Relaxed structures from a DFT study of a neutral Ge atom on Si's site in clean Si(001)-2×1, strained by +3.0% in its plane

They can include metastable forms and reference structures, such as a clean host or a free molecule. Learned potentials proposed many of the starting structures, and made any amorphous part.

A slab (GeH32Si223), relaxed in r2SCAN+rVV10 with the first 64 atoms held:
256
Lattice="15.836 0 0 0 15.836 0 0 0 30" pbc="T T F"
H 1.154 1.98 6
H 2.805 1.98 6
H 5.113 1.98 6
H 6.764 1.98 6
H 9.072 1.98 6
H 10.723 1.98 6
H 13.031 1.98 6
H 14.682 1.98 6
H 1.154 5.939 6
H 2.805 5.939 6
H 5.113 5.939 6
H 6.764 5.939 6
H 9.072 5.939 6
H 10.723 5.939 6
H 13.031 5.939 6
H 14.682 5.939 6
H 1.154 9.898 6
H 2.805 9.898 6
H 5.113 9.898 6
H 6.764 9.898 6
H 9.072 9.898 6
H 10.723 9.898 6
H 13.031 9.898 6
H 14.682 9.898 6
H 1.154 13.857 6
H 2.805 13.857 6
H 5.113 13.857 6
H 6.764 13.857 6
H 9.072 13.857 6
H 10.723 13.857 6
H 13.031 13.857 6
H 14.682 13.857 6
Si 0 1.98 6.942
Si 3.959 1.98 6.942
Si 7.918 1.98 6.942
Si 11.877 1.98 6.942
Si 0 5.939 6.942
Si 3.959 5.939 6.942
Si 7.918 5.939 6.942
Si 11.877 5.939 6.942
Si 0 9.898 6.942
Si 3.959 9.898 6.942
Si 7.918 9.898 6.942
Si 11.877 9.898 6.942
Si 0 13.857 6.942
Si 3.959 13.857 6.942
Si 7.918 13.857 6.942
Si 11.877 13.857 6.942
Si 0 0 8.273
Si 3.959 0 8.273
Si 7.918 0 8.273
Si 11.877 0 8.273
Si 0 3.959 8.273
Si 3.959 3.959 8.273
Si 7.918 3.959 8.273
Si 11.877 3.959 8.273
Si 0 7.918 8.273
Si 3.959 7.918 8.273
Si 7.918 7.918 8.273
Si 11.877 7.918 8.273
Si 0 11.877 8.273
Si 3.959 11.877 8.273
Si 7.918 11.877 8.273
Si 11.877 11.877 8.273
Si 1.979 -0.001 9.596
Si 5.939 0 9.605
Si 9.898 0 9.597
Si 13.857 -0.001 9.604
Si 1.979 3.959 9.597
Si 5.938 3.959 9.605
Si 9.897 3.959 9.597
Si 13.857 3.959 9.605
Si 1.98 7.918 9.597
Si 5.939 7.918 9.605
Si 9.898 7.918 9.597
Si 13.857 7.918 9.605
Si 1.979 11.878 9.596
Si 5.938 11.877 9.605
Si 9.897 11.877 9.597
Si 13.857 11.878 9.604
Si 1.978 1.978 10.92
Si 5.938 1.979 10.936
Si 9.898 1.979 10.922
Si 13.858 1.978 10.935
Si 1.979 5.939 10.921
Si 5.938 5.939 10.936
Si 9.898 5.938 10.922
Si 13.857 5.938 10.936
Si 1.978 9.899 10.92
Si 5.938 9.898 10.936
Si 9.898 9.898 10.922
Si 13.858 9.899 10.935
Si 1.979 13.857 10.922
Si 5.939 13.857 10.936
Si 9.897 13.857 10.922
Si 13.857 13.857 10.936
Si 0.009 1.979 12.257
Si 3.948 1.978 12.255
Si 7.927 1.979 12.258
Si 11.87 1.978 12.255
Si 0.009 5.938 12.257
Si 3.95 5.939 12.257
Si 7.927 5.938 12.257
Si 11.869 5.939 12.257
Si 0.009 9.898 12.257
Si 3.948 9.9 12.255
Si 7.927 9.897 12.258
Si 11.87 9.9 12.255
Si 0.009 13.856 12.257
Si 3.95 13.857 12.257
Si 7.927 13.856 12.258
Si 11.868 13.857 12.257
Si 0.009 0 13.586
Si 3.943 0 13.585
Si 7.926 0 13.587
Si 11.862 0 13.585
Si 0.016 3.958 13.585
Si 3.947 3.956 13.582
Si 7.934 3.959 13.586
Si 11.872 3.957 13.582
Si 0.009 7.918 13.586
Si 3.94 7.921 13.581
Si 7.927 7.917 13.587
Si 11.865 7.921 13.581
Si 0.016 11.877 13.585
Si 3.95 11.877 13.586
Si 7.934 11.877 13.586
Si 11.869 11.877 13.586
Si 1.976 0 14.942
Si 5.933 0 14.887
Si 9.894 0 14.942
Si 13.852 0 14.887
Si 1.983 3.958 14.942
Si 5.939 3.955 14.881
Si 9.906 3.956 14.937
Si 13.862 3.958 14.887
Si 1.975 7.918 14.942
Si 5.929 7.922 14.881
Si 9.898 7.921 14.937
Si 13.852 7.919 14.887
Si 1.983 11.877 14.942
Si 5.943 11.877 14.887
Si 9.902 11.877 14.942
Si 13.862 11.877 14.887
Si 5.938 1.979 16.205
Si 13.857 1.979 16.204
Si 5.908 5.939 16.183
Si 13.861 5.939 16.203
Si 5.938 9.898 16.205
Si 13.857 9.898 16.204
Si 5.939 13.857 16.204
Si 13.857 13.856 16.203
Si 1.979 1.979 16.283
Si 9.898 1.979 16.284
Si 1.975 5.938 16.283
Si 9.925 5.939 16.264
Si 1.979 9.898 16.283
Si 9.898 9.898 16.284
Si 1.98 13.856 16.283
Si 9.898 13.856 16.283
Si 4.001 1.979 17.572
Si 7.875 1.971 17.573
Si 11.92 1.979 17.572
Si 15.793 1.979 17.572
Si 3.994 5.938 17.572
Ge 7.873 5.94 17.572
Si 11.928 5.938 17.572
Si 15.793 5.939 17.572
Si 4.001 9.898 17.572
Si 7.875 9.906 17.573
Si 11.92 9.899 17.572
Si 15.793 9.897 17.572
Si 4.002 13.855 17.572
Si 7.875 13.858 17.572
Si 11.92 13.855 17.572
Si 15.793 13.857 17.572
Si 4.041 -0.001 18.898
Si 11.96 -0.001 18.898
Si 15.804 0 18.903
Si 7.837 3.93 18.919
Si 3.992 3.958 18.903
Si 11.91 3.958 18.901
Si 15.754 3.959 18.898
Si 4.042 7.919 18.898
Si 7.887 7.948 18.924
Si 11.96 7.919 18.897
Si 15.805 7.919 18.903
Si 3.991 11.877 18.903
Si 7.835 11.882 18.899
Si 11.909 11.877 18.903
Si 15.754 11.877 18.897
Si 7.886 15.832 18.904
Si 2.014 0 20.1
Si 9.933 -0.001 20.101
Si 1.945 3.958 20.1
Si 9.867 3.954 20.106
Si 2.015 7.919 20.101
Si 9.937 7.925 20.107
Si 1.944 11.877 20.1
Si 9.863 11.879 20.101
Si 5.967 -0.001 20.355
Si 13.885 0 20.353
Si 5.907 3.953 20.361
Si 13.828 3.958 20.354
Si 5.964 7.924 20.361
Si 13.885 7.919 20.354
Si 5.909 11.878 20.355
Si 13.828 11.877 20.354
Si 1.98 1.979 21.393
Si 9.903 1.976 21.398
Si 1.98 5.938 21.392
Si 9.898 5.94 21.391
Si 1.98 9.898 21.393
Si 9.901 9.903 21.399
Si 1.979 13.856 21.392
Si 9.898 13.857 21.394
Si 5.936 1.975 21.74
Si 13.856 1.978 21.734
Si 5.94 5.939 21.734
Si 13.856 5.939 21.733
Si 5.936 9.902 21.74
Si 13.857 9.898 21.735
Si 5.937 13.856 21.737
Si 13.856 13.856 21.734
Si 3.824 1.879 22.925
Si 11.748 1.878 22.926
Si 0.132 2.074 22.919
Si 8.052 2.072 22.921
Si 0.132 5.842 22.919
Si 8.052 5.842 22.919
Si 3.827 6.036 22.92
Si 11.744 6.035 22.919
Si 3.824 9.804 22.925
Si 11.748 9.804 22.927
Si 0.133 9.995 22.92
Si 8.05 9.997 22.925
Si 0.131 13.758 22.92
Si 8.05 13.758 22.923
Si 3.825 13.954 22.922
Si 11.745 13.952 22.922
Si 2.95 3.958 23.635
Si 10.87 3.957 23.635
Si 1.009 7.918 23.634
Si 8.928 7.92 23.635
Si 2.945 11.879 23.639
Si 10.868 11.877 23.642
Si 1.009 15.834 23.636
Si 8.929 15.832 23.639
Si 0.727 3.958 24.264
Si 8.648 3.958 24.266
Si 3.231 7.918 24.27
Si 11.151 7.918 24.27
Si 0.721 11.877 24.274
Si 8.644 11.878 24.277
Si 3.23 15.834 24.277
Si 11.152 15.832 24.276

A slab (GeH32Si223), relaxed in r2SCAN+rVV10 with the first 64 atoms held:
256
Lattice="15.836 0 0 0 15.836 0 0 0 30" pbc="T T F"
H 1.154 1.98 6
H 2.805 1.98 6
H 5.113 1.98 6
H 6.764 1.98 6
H 9.072 1.98 6
H 10.723 1.98 6
H 13.031 1.98 6
H 14.682 1.98 6
H 1.154 5.939 6
H 2.805 5.939 6
H 5.113 5.939 6
H 6.764 5.939 6
H 9.072 5.939 6
H 10.723 5.939 6
H 13.031 5.939 6
H 14.682 5.939 6
H 1.154 9.898 6
H 2.805 9.898 6
H 5.113 9.898 6
H 6.764 9.898 6
H 9.072 9.898 6
H 10.723 9.898 6
H 13.031 9.898 6
H 14.682 9.898 6
H 1.154 13.857 6
H 2.805 13.857 6
H 5.113 13.857 6
H 6.764 13.857 6
H 9.072 13.857 6
H 10.723 13.857 6
H 13.031 13.857 6
H 14.682 13.857 6
Si 0 1.98 6.942
Si 3.959 1.98 6.942
Si 7.918 1.98 6.942
Si 11.877 1.98 6.942
Si 0 5.939 6.942
Si 3.959 5.939 6.942
Si 7.918 5.939 6.942
Si 11.877 5.939 6.942
Si 0 9.898 6.942
Si 3.959 9.898 6.942
Si 7.918 9.898 6.942
Si 11.877 9.898 6.942
Si 0 13.857 6.942
Si 3.959 13.857 6.942
Si 7.918 13.857 6.942
Si 11.877 13.857 6.942
Si 0 0 8.273
Si 3.959 0 8.273
Si 7.918 0 8.273
Si 11.877 0 8.273
Si 0 3.959 8.273
Si 3.959 3.959 8.273
Si 7.918 3.959 8.273
Si 11.877 3.959 8.273
Si 0 7.918 8.273
Si 3.959 7.918 8.273
Si 7.918 7.918 8.273
Si 11.877 7.918 8.273
Si 0 11.877 8.273
Si 3.959 11.877 8.273
Si 7.918 11.877 8.273
Si 11.877 11.877 8.273
Si 1.979 -0.001 9.596
Si 5.938 0 9.605
Si 9.897 0 9.597
Si 13.857 -0.001 9.604
Si 1.98 3.959 9.597
Si 5.939 3.959 9.605
Si 9.898 3.959 9.597
Si 13.857 3.959 9.605
Si 1.979 7.918 9.597
Si 5.938 7.918 9.605
Si 9.897 7.918 9.597
Si 13.857 7.918 9.605
Si 1.979 11.878 9.596
Si 5.939 11.877 9.605
Si 9.898 11.877 9.597
Si 13.857 11.878 9.604
Si 1.978 1.978 10.92
Si 5.938 1.979 10.936
Si 9.898 1.979 10.922
Si 13.857 1.978 10.935
Si 1.979 5.939 10.921
Si 5.938 5.939 10.936
Si 9.898 5.939 10.922
Si 13.857 5.939 10.936
Si 1.978 9.899 10.92
Si 5.939 9.898 10.936
Si 9.898 9.898 10.922
Si 13.857 9.899 10.935
Si 1.98 13.857 10.922
Si 5.939 13.857 10.936
Si 9.897 13.857 10.922
Si 13.857 13.856 10.936
Si 0.009 1.979 12.257
Si 3.948 1.977 12.254
Si 7.927 1.98 12.258
Si 11.87 1.978 12.255
Si 0.009 5.938 12.257
Si 3.95 5.939 12.257
Si 7.927 5.938 12.257
Si 11.869 5.939 12.257
Si 0.009 9.898 12.257
Si 3.948 9.9 12.255
Si 7.927 9.897 12.258
Si 11.87 9.899 12.255
Si 0.009 13.856 12.257
Si 3.95 13.857 12.257
Si 7.927 13.856 12.258
Si 11.868 13.857 12.257
Si 0.016 -0.001 13.585
Si 3.95 0 13.586
Si 7.934 0 13.586
Si 11.869 0 13.586
Si 0.009 3.958 13.586
Si 3.94 3.956 13.581
Si 7.927 3.959 13.587
Si 11.865 3.957 13.581
Si 0.016 7.918 13.585
Si 3.947 7.921 13.582
Si 7.934 7.917 13.586
Si 11.872 7.921 13.582
Si 0.009 11.877 13.586
Si 3.943 11.878 13.585
Si 7.927 11.877 13.587
Si 11.862 11.877 13.585
Si 1.983 0 14.942
Si 5.944 0 14.887
Si 9.902 0 14.942
Si 13.862 0 14.887
Si 1.975 3.959 14.942
Si 5.929 3.955 14.881
Si 9.898 3.956 14.937
Si 13.852 3.958 14.887
Si 1.983 7.918 14.942
Si 5.939 7.922 14.881
Si 9.906 7.921 14.937
Si 13.862 7.918 14.887
Si 1.975 11.877 14.942
Si 5.933 11.877 14.887
Si 9.894 11.877 14.942
Si 13.852 11.877 14.887
Si 5.938 1.979 16.204
Si 13.857 1.979 16.203
Si 5.909 5.938 16.183
Si 13.861 5.938 16.203
Si 5.938 9.898 16.204
Si 13.857 9.898 16.203
Si 5.939 13.857 16.204
Si 13.857 13.857 16.204
Si 1.979 1.979 16.283
Si 9.898 1.979 16.284
Si 1.975 5.939 16.283
Si 9.925 5.938 16.265
Si 1.979 9.898 16.283
Si 9.898 9.898 16.284
Si 1.98 13.857 16.283
Si 9.898 13.857 16.283
Si 4.001 1.978 17.572
Si 7.875 1.972 17.573
Si 11.92 1.977 17.572
Si 15.793 1.98 17.571
Si 3.994 5.939 17.572
Ge 7.873 5.938 17.573
Si 11.928 5.939 17.572
Si 15.794 5.938 17.572
Si 4.001 9.897 17.572
Si 7.875 9.907 17.573
Si 11.921 9.898 17.571
Si 15.793 9.899 17.572
Si 4.002 13.857 17.572
Si 7.875 13.856 17.572
Si 11.92 13.857 17.572
Si 15.793 13.856 17.572
Si 3.991 -0.001 18.903
Si 11.909 -0.001 18.903
Si 15.753 0 18.897
Si 7.887 3.929 18.924
Si 4.042 3.957 18.898
Si 11.96 3.957 18.897
Si 15.805 3.958 18.902
Si 3.992 7.919 18.902
Si 7.836 7.947 18.919
Si 11.91 7.919 18.901
Si 15.754 7.919 18.898
Si 4.041 11.877 18.898
Si 7.886 11.882 18.904
Si 11.96 11.877 18.898
Si 15.804 11.878 18.902
Si 7.835 15.832 18.899
Si 1.944 0 20.1
Si 9.862 -0.001 20.101
Si 2.015 3.958 20.1
Si 9.937 3.951 20.107
Si 1.946 7.919 20.1
Si 9.867 7.923 20.106
Si 2.015 11.878 20.1
Si 9.933 11.878 20.101
Si 5.909 -0.001 20.355
Si 13.828 0 20.353
Si 5.964 3.953 20.361
Si 13.886 3.958 20.354
Si 5.906 7.924 20.361
Si 13.828 7.919 20.354
Si 5.966 11.879 20.355
Si 13.886 11.878 20.354
Si 1.98 1.978 21.393
Si 9.901 1.974 21.4
Si 1.98 5.938 21.39
Si 9.898 5.938 21.391
Si 1.98 9.898 21.392
Si 9.903 9.901 21.398
Si 1.979 13.857 21.392
Si 9.898 13.856 21.394
Si 5.935 1.976 21.741
Si 13.858 1.979 21.735
Si 5.939 5.939 21.734
Si 13.857 5.939 21.732
Si 5.935 9.902 21.74
Si 13.857 9.899 21.735
Si 5.937 13.857 21.736
Si 13.857 13.857 21.734
Si 0.133 1.879 22.921
Si 8.049 1.879 22.925
Si 3.824 2.075 22.925
Si 11.749 2.075 22.927
Si 3.826 5.842 22.919
Si 11.745 5.843 22.918
Si 0.133 6.035 22.918
Si 8.052 6.034 22.918
Si 0.133 9.801 22.919
Si 8.051 9.803 22.921
Si 3.824 10.001 22.926
Si 11.748 10.001 22.926
Si 3.824 13.76 22.922
Si 11.745 13.763 22.921
Si 0.132 13.954 22.92
Si 8.05 13.954 22.923
Si 2.943 -0.001 23.637
Si 10.868 0.001 23.641
Si 1.01 3.957 23.631
Si 8.928 3.955 23.635
Si 2.948 7.921 23.632
Si 10.869 7.922 23.633
Si 1.01 11.878 23.634
Si 8.93 11.879 23.638
Si 3.231 3.961 24.272
Si 11.151 3.961 24.27
Si 0.727 7.917 24.269
Si 8.647 7.918 24.267
Si 3.231 11.881 24.28
Si 11.153 11.883 24.277
Si 0.721 15.834 24.278
Si 8.644 15.834 24.277

A slab (GeH32Si223), relaxed in r2SCAN+rVV10 with the first 64 atoms held:
256
Lattice="15.836 0 0 0 15.836 0 0 0 30" pbc="T T F"
H 1.154 1.98 6
H 2.805 1.98 6
H 5.113 1.98 6
H 6.764 1.98 6
H 9.072 1.98 6
H 10.723 1.98 6
H 13.031 1.98 6
H 14.682 1.98 6
H 1.154 5.939 6
H 2.805 5.939 6
H 5.113 5.939 6
H 6.764 5.939 6
H 9.072 5.939 6
H 10.723 5.939 6
H 13.031 5.939 6
H 14.682 5.939 6
H 1.154 9.898 6
H 2.805 9.898 6
H 5.113 9.898 6
H 6.764 9.898 6
H 9.072 9.898 6
H 10.723 9.898 6
H 13.031 9.898 6
H 14.682 9.898 6
H 1.154 13.857 6
H 2.805 13.857 6
H 5.113 13.857 6
H 6.764 13.857 6
H 9.072 13.857 6
H 10.723 13.857 6
H 13.031 13.857 6
H 14.682 13.857 6
Si 0 1.98 6.942
Si 3.959 1.98 6.942
Si 7.918 1.98 6.942
Si 11.877 1.98 6.942
Si 0 5.939 6.942
Si 3.959 5.939 6.942
Si 7.918 5.939 6.942
Si 11.877 5.939 6.942
Si 0 9.898 6.942
Si 3.959 9.898 6.942
Si 7.918 9.898 6.942
Si 11.877 9.898 6.942
Si 0 13.857 6.942
Si 3.959 13.857 6.942
Si 7.918 13.857 6.942
Si 11.877 13.857 6.942
Si 0 0 8.273
Si 3.959 0 8.273
Si 7.918 0 8.273
Si 11.877 0 8.273
Si 0 3.959 8.273
Si 3.959 3.959 8.273
Si 7.918 3.959 8.273
Si 11.877 3.959 8.273
Si 0 7.918 8.273
Si 3.959 7.918 8.273
Si 7.918 7.918 8.273
Si 11.877 7.918 8.273
Si 0 11.877 8.273
Si 3.959 11.877 8.273
Si 7.918 11.877 8.273
Si 11.877 11.877 8.273
Si 1.98 0 9.597
Si 5.938 0 9.605
Si 9.898 0 9.597
Si 13.857 0 9.605
Si 1.979 3.959 9.597
Si 5.937 3.956 9.603
Si 9.899 3.956 9.595
Si 13.856 3.959 9.605
Si 1.98 7.918 9.598
Si 5.939 7.918 9.605
Si 9.897 7.918 9.598
Si 13.857 7.918 9.605
Si 1.979 11.877 9.597
Si 5.937 11.88 9.603
Si 9.899 11.88 9.595
Si 13.856 11.877 9.605
Si 1.979 1.979 10.922
Si 5.938 1.979 10.937
Si 9.898 1.979 10.923
Si 13.857 1.979 10.937
Si 1.979 5.938 10.923
Si 5.935 5.934 10.932
Si 9.901 5.934 10.918
Si 13.856 5.938 10.937
Si 1.979 9.898 10.923
Si 5.935 9.902 10.932
Si 9.901 9.902 10.918
Si 13.856 9.898 10.937
Si 1.979 13.857 10.922
Si 5.938 13.857 10.937
Si 9.898 13.857 10.923
Si 13.857 13.857 10.937
Si 7.927 5.911 12.24
Si 7.927 9.925 12.24
Si 0.009 1.979 12.258
Si 3.95 1.98 12.258
Si 7.927 1.975 12.259
Si 11.869 1.98 12.258
Si 0.009 5.938 12.259
Si 3.95 5.938 12.259
Si 11.868 5.938 12.259
Si 0.009 9.897 12.259
Si 3.95 9.899 12.259
Si 11.868 9.899 12.259
Si 0.009 13.856 12.258
Si 3.95 13.857 12.258
Si 7.927 13.861 12.259
Si 11.869 13.857 12.258
Si 0.008 0 13.587
Si 3.943 0 13.587
Si 7.926 0 13.588
Si 11.862 0 13.587
Si 0.016 3.959 13.587
Si 3.95 3.959 13.588
Si 7.934 3.951 13.587
Si 11.869 3.959 13.588
Si 0.008 7.918 13.588
Si 3.935 7.918 13.588
Ge 7.927 7.918 13.59
Si 11.869 7.918 13.588
Si 0.016 11.877 13.587
Si 3.95 11.878 13.588
Si 7.934 11.884 13.587
Si 11.869 11.878 13.588
Si 1.975 0 14.943
Si 5.933 0 14.889
Si 9.894 0 14.944
Si 13.852 0 14.888
Si 1.983 3.959 14.944
Si 5.943 3.959 14.888
Si 9.903 3.959 14.943
Si 13.862 3.959 14.889
Si 1.971 7.918 14.945
Si 5.904 7.918 14.909
Si 13.856 7.918 14.889
Si 1.983 11.877 14.944
Si 5.943 11.877 14.888
Si 9.903 11.877 14.943
Si 13.862 11.877 14.889
Si 9.923 7.918 14.965
Si 5.938 1.98 16.206
Si 13.857 1.979 16.205
Si 5.933 5.935 16.211
Si 13.857 5.938 16.206
Si 5.933 9.901 16.212
Si 13.857 9.898 16.206
Si 5.938 13.856 16.205
Si 13.857 13.857 16.205
Si 1.979 1.979 16.285
Si 9.898 1.98 16.285
Si 1.979 5.938 16.285
Si 9.903 5.935 16.291
Si 1.979 9.898 16.285
Si 9.903 9.901 16.291
Si 1.979 13.857 16.285
Si 9.898 13.856 16.285
Si 4.001 1.98 17.574
Si 7.875 1.979 17.573
Si 11.92 1.979 17.574
Si 15.793 1.979 17.574
Si 3.998 5.934 17.578
Si 7.875 5.94 17.573
Si 11.924 5.934 17.578
Si 15.793 5.939 17.574
Si 3.998 9.901 17.578
Si 7.875 9.897 17.573
Si 11.924 9.901 17.578
Si 15.793 9.898 17.574
Si 4.001 13.856 17.573
Si 7.875 13.857 17.573
Si 11.921 13.856 17.574
Si 15.793 13.858 17.573
Si 4.041 0 18.899
Si 7.886 0 18.903
Si 11.96 0 18.899
Si 15.804 0 18.904
Si 3.989 3.956 18.907
Si 7.836 3.959 18.898
Si 11.912 3.956 18.907
Si 15.753 3.958 18.9
Si 4.04 7.917 18.9
Si 7.886 7.918 18.904
Si 11.961 7.918 18.9
Si 15.804 7.918 18.904
Si 3.989 11.879 18.907
Si 7.836 11.878 18.898
Si 11.911 11.879 18.907
Si 15.754 11.878 18.9
Si 2.014 0 20.102
Si 9.933 0 20.101
Si 1.943 3.957 20.104
Si 9.863 3.958 20.101
Si 2.014 7.918 20.103
Si 9.933 7.918 20.101
Si 1.943 11.879 20.103
Si 9.863 11.878 20.101
Si 5.967 0 20.354
Si 13.886 0 20.356
Si 5.91 3.958 20.355
Si 13.829 3.957 20.358
Si 5.967 7.918 20.355
Si 13.886 7.918 20.356
Si 5.91 11.877 20.355
Si 13.829 11.878 20.357
Si 1.979 1.978 21.396
Si 9.898 1.979 21.393
Si 1.979 5.938 21.395
Si 9.898 5.938 21.392
Si 1.979 9.898 21.393
Si 9.898 9.898 21.393
Si 1.979 13.858 21.395
Si 9.897 13.857 21.394
Si 5.939 1.979 21.735
Si 13.857 1.978 21.737
Si 5.939 5.938 21.735
Si 13.857 5.938 21.736
Si 5.938 9.898 21.734
Si 13.857 9.898 21.736
Si 5.938 13.857 21.735
Si 13.858 13.858 21.738
Si 3.827 1.882 22.922
Si 11.744 1.883 22.922
Si 0.132 2.073 22.924
Si 8.051 2.075 22.921
Si 0.132 5.841 22.923
Si 8.051 5.841 22.92
Si 3.827 6.036 22.921
Si 11.744 6.036 22.921
Si 3.827 9.802 22.92
Si 11.745 9.802 22.921
Si 0.133 9.994 22.922
Si 8.05 9.994 22.921
Si 0.133 13.76 22.924
Si 8.05 13.76 22.922
Si 3.827 13.956 22.922
Si 11.745 13.954 22.922
Si 1.013 -0.001 23.639
Si 8.928 -0.001 23.637
Si 2.951 3.959 23.636
Si 10.867 3.959 23.636
Si 1.01 7.917 23.636
Si 8.928 7.917 23.635
Si 2.95 11.879 23.636
Si 10.868 11.878 23.637
Si 3.236 0.001 24.277
Si 11.15 0.001 24.272
Si 0.728 3.958 24.269
Si 8.644 3.958 24.272
Si 3.233 7.919 24.27
Si 11.151 7.919 24.271
Si 0.727 11.877 24.273
Si 8.645 11.877 24.269
